Relaxed structures from a DFT study of perovskite SrTiO3 with 1 W for Ti and 1 Sr vacancy in 8 formula units; lowest arrangement found, stress-free

They can include metastable forms, forms that only their symmetry keeps from distorting, and reference structures, such as a clean host or a free molecule. Many lattices were held, and may come from another functional. Learned potentials proposed many of the starting structures, and made any amorphous part.

A crystal, started in the perovskite structure (24 O, 7 Sr, 7 Ti and 1 W atoms), loosely relaxed in PBEsol with the lattice free:
39
Lattice="7.7949 0.0037 0.0004 0.0037 7.7812 0.0048 0.0004 0.0048 7.77" pbc="T T T"
O 2.123 1.996 0.038
O 1.951 5.817 0.024
O 5.901 6.042 0.044
O 5.731 1.773 0.06
O 5.9 3.871 1.724
O 7.788 1.885 1.78
O 2.048 0.041 1.911
Ti 1.952 1.914 1.914
O 3.956 5.821 1.923
Ti 5.83 5.83 1.912
O 0.025 5.976 1.95
W 5.889 1.981 1.991
O 2.014 3.9 1.952
Ti 1.877 5.758 1.962
O 5.834 0.068 2.139
O 3.977 2.024 2.09
O 1.93 1.867 3.892
O 5.986 2.121 3.853
Sr 3.792 3.928 3.922
O 5.791 5.764 3.896
O 2.06 5.943 3.903
Sr 0.045 7.677 3.921
Sr 3.857 7.73 3.939
O 5.899 0.056 5.673
O 3.963 1.966 5.716
Ti 5.825 1.92 5.836
Ti 1.868 1.951 5.756
Ti 5.86 5.748 5.755
Ti 1.911 5.792 5.796
O 1.979 0.025 5.891
O 2.046 3.907 5.864
O 0.029 5.901 5.875
O 3.937 5.873 5.888
O 0.028 1.937 6.038
O 5.837 3.908 6.077
Sr 0.059 3.926 7.689
Sr 3.844 3.929 7.73
Sr 0.05 7.722 7.716
Sr 3.835 7.709 7.719

A crystal, started in the perovskite structure (Sr7Ti7WO24), relaxed in PBEsol with the lattice free:
{"group": "R3", "cell": {"a": 11.007, "c": 13.479}, "sites": [["O", "9b", 0.0024, 0.7525, 0.9985], ["O", "9b", 0.0065, 0.7438, 0.4987], ["O", "9b", 0.0634, 0.9014, 0.6695], ["O", "9b", 0.0705, 0.3973, 0.6738], ["O", "9b", 0.0825, 0.1716, 0.173], ["O", "9b", 0.0958, 0.4267, 0.1743], ["O", "9b", 0.166, 0.0644, 0.83], ["O", "9b", 0.1665, 0.0856, 0.3359], ["Sr", "3a", 0, 0, 0.4919], ["Sr", "9b", 0.0092, 0.5063, 0.9964], ["Sr", "9b", 0.1717, 0.8258, 0.8302], ["Ti", "3a", 0, 0, 0.2438], ["Ti", "9b", 0.002, 0.5003, 0.2464], ["Ti", "9b", 0.0076, 0.5034, 0.7424], ["W", "3a", 0, 0, 0.7535]]}

A crystal, started in the perovskite structure (Sr7Ti7WO24), relaxed in r2SCAN+rVV10 with the lattice free:
{"group": "R3", "cell": {"a": 11.02, "c": 13.495}, "sites": [["O", "9b", 0.0018, 0.7506, 0.9989], ["O", "9b", 0.0057, 0.7455, 0.4994], ["O", "9b", 0.0671, 0.9052, 0.6695], ["O", "9b", 0.0719, 0.3999, 0.6724], ["O", "9b", 0.0832, 0.1715, 0.1726], ["O", "9b", 0.0926, 0.4246, 0.1731], ["O", "9b", 0.1658, 0.0683, 0.8296], ["O", "9b", 0.1668, 0.0851, 0.3355], ["Sr", "3a", 0, 0, 0.4921], ["Sr", "9b", 0.0086, 0.5057, 0.9968], ["Sr", "9b", 0.1716, 0.8268, 0.8313], ["Ti", "3a", 0, 0, 0.244], ["Ti", "9b", 0.0021, 0.5005, 0.2469], ["Ti", "9b", 0.008, 0.5038, 0.7428], ["W", "3a", 0, 0, 0.754]]}

A crystal, started in the perovskite structure (Sr7Ti7WO24), relaxed in LDA with the lattice free:
{"group": "R3", "cell": {"a": 10.909, "c": 13.335}, "sites": [["O", "9b", 0.0027, 0.7531, 0.9973], ["O", "9b", 0.0068, 0.7429, 0.4972], ["O", "9b", 0.0613, 0.8991, 0.6689], ["O", "9b", 0.0694, 0.3953, 0.674], ["O", "9b", 0.0823, 0.1721, 0.1727], ["O", "9b", 0.0981, 0.4278, 0.1741], ["O", "9b", 0.1662, 0.0856, 0.3352], ["O", "9b", 0.1666, 0.062, 0.8299], ["Sr", "3a", 0, 0, 0.4927], ["Sr", "9b", 0.0096, 0.5066, 0.9971], ["Sr", "9b", 0.1717, 0.8253, 0.831], ["Ti", "3a", 0, 0, 0.2447], ["Ti", "9b", 0.0012, 0.4999, 0.2475], ["Ti", "9b", 0.0067, 0.5029, 0.7439], ["W", "3a", 0, 0, 0.7535]]}
